Relaxed surfaces of MgSiIn2P4 (I-42m)

Miller indices refer to the conventional cell with roughly a = 5.7 Å, c = 11.3 Å. A slab's termination, or an adsorbate's site, needn't be the most stable one. Unless it was free, the lattice is the bulk crystal's, which may come from another functional.

A (102) slab (12 In, 6 Mg, 24 P and 6 Si atoms), relaxed in r2SCAN:
48
Lattice="5.8092 0 0 0 16.0113 0 0 0 24.6822" pbc="T T F"
P 4.461 7.927 6.932
P 4.261 12.11 7.128
P 4.237 15.667 7.204
P 4.674 3.798 7.316
Mg 3.228 5.854 7.637
In 3.208 9.876 7.759
In 3.182 1.878 7.853
Si 3.231 13.837 7.895
In 5.632 7.772 9.173
Mg 5.733 11.797 9.24
P 1.495 13.801 9.236
Si 5.723 3.812 9.272
P 1.254 5.633 9.265
In 5.77 15.828 9.286
P 1.258 1.976 9.445
P 1.427 9.774 9.558
P 4.416 3.715 11.141
In 2.782 5.688 11.333
P 4.142 7.856 11.298
P 4.128 11.504 11.263
Si 2.794 9.665 11.358
Mg 2.851 1.694 11.454
In 2.82 13.686 11.452
P 4.417 15.67 11.47
Mg 5.756 7.569 13.228
P 1.512 9.605 13.212
In 5.725 11.589 13.231
In 5.687 3.575 13.349
Si 5.699 15.61 13.324
P 1.237 1.407 13.384
P 1.223 13.77 13.419
P 1.511 5.549 13.541
P 4.332 15.5 15.124
P 4.162 7.287 15.237
P 4.158 3.63 15.417
Si 2.818 5.451 15.41
In 2.866 9.446 15.396
P 4.399 11.473 15.446
Mg 2.828 13.478 15.443
In 2.728 1.491 15.509
In 0.277 7.385 16.829
Si 0.327 11.438 16.787
In 0.304 15.399 16.923
Mg 0.323 3.41 17.045
P 1.77 5.466 17.366
P 1.333 9.607 17.478
P 1.356 13.164 17.554
P 1.557 1.336 17.751

A (103) slab (16 In, 8 Mg, 32 P and 8 Si atoms), relaxed in r2SCAN:
64
Lattice="5.8092 0 0 0 20.6178 0 0 0 26.7564" pbc="T T F"
P 1.379 4.694 7.356
Si 0.729 2.659 7.955
P 3.42 14.334 7.994
P 1.927 8.85 8.245
In 0.415 6.836 8.323
P 4.418 18.915 8.277
In 3.015 16.827 8.524
Mg 2.885 0.332 8.728
P 4.472 2.427 8.758
Mg 0.581 10.824 8.967
P 1.772 13.177 9.03
In 3.044 4.461 9.3
In 5.521 14.622 9.626
P 4.292 6.609 9.904
P 1.013 16.78 10.041
Si 2.988 8.464 10.167
Si 5.54 18.626 10.196
P 4.325 10.288 10.542
P 1.16 20.371 10.529
In 5.756 1.94 10.975
In 2.853 12.336 11.205
P 1.578 3.906 11.384
Mg 0.071 5.929 11.8
P 4.388 14.213 11.862
Mg 2.69 16.167 11.943
P 1.662 7.977 11.982
P 4.288 18.177 12.049
In 5.791 9.808 12.61
In 2.694 20.088 12.563
P 4.097 1.618 12.864
Si 2.844 3.457 13.191
P 1.286 11.928 13.161
P 4.19 5.245 13.595
Si 5.749 13.715 13.565
P 1.193 15.554 13.892
In 2.887 7.364 14.147
In 5.598 17.702 14.193
P 1.383 19.613 14.707
Mg 5.594 1.005 14.813
P 4.566 9.195 14.774
P 1.483 2.96 14.895
Mg 2.976 11.244 14.956
P 4.483 13.266 15.372
In 5.757 4.836 15.551
In 2.851 15.233 15.782
P 1.421 6.884 16.214
P 4.064 17.419 16.228
Si 0.083 8.709 16.59
Si 2.635 19.164 16.561
P 3.917 0.392 16.715
P 1.387 10.564 16.853
In 2.616 2.551 17.131
In 0.139 12.711 17.456
P 4.677 3.995 17.726
Mg 3.486 6.349 17.789
P 1.568 14.746 17.998
Mg 5.79 16.841 18.029
In 0.11 0.345 18.233
In 3.32 10.336 18.434
P 4.831 8.323 18.511
P 1.513 18.875 18.48
P 0.515 2.838 18.762
Si 3.634 14.513 18.801
P 4.283 12.479 19.401
